Relaxed crystal structures

Sc3Co (Cmcm), relaxed in PBEsol:
{"group": "Cmcm", "cell": {"a": 3.381, "b": 10.901, "c": 8.447}, "sites": [["Sc", "4c", 0, 0.425, 0.25], ["Sc", "8f", 0, 0.14, 0.0684], ["Co", "4c", 0, 0.7528, 0.25]]}

Sc6FeCo (Amm2), relaxed in PBEsol:
{"group": "Amm2", "cell": {"a": 8.321, "b": 3.436, "c": 10.842}, "sites": [["Sc", "2a", 0, 0, 0.425], ["Co", "2a", 0, 0, 0.7544], ["Sc", "2b", 0.5, 0, 0.5743], ["Fe", "2b", 0.5, 0, 0.242], ["Sc", "4c", 0.1851, 0, 0.1419], ["Sc", "4c", 0.3189, 0, 0.8598]]}

Sc3Co (C2/m), relaxed in PBEsol:
{"group": "C2/m", "cell": {"a": 10.939, "b": 3.348, "c": 8.537, "beta": 93.83}, "sites": [["Sc", "4i", 0.4243, 0, 0.2427], ["Sc", "4i", 0.143, 0, 0.0796], ["Sc", "4i", 0.1369, 0, 0.4423], ["Co", "4i", 0.7524, 0, 0.2682]]}
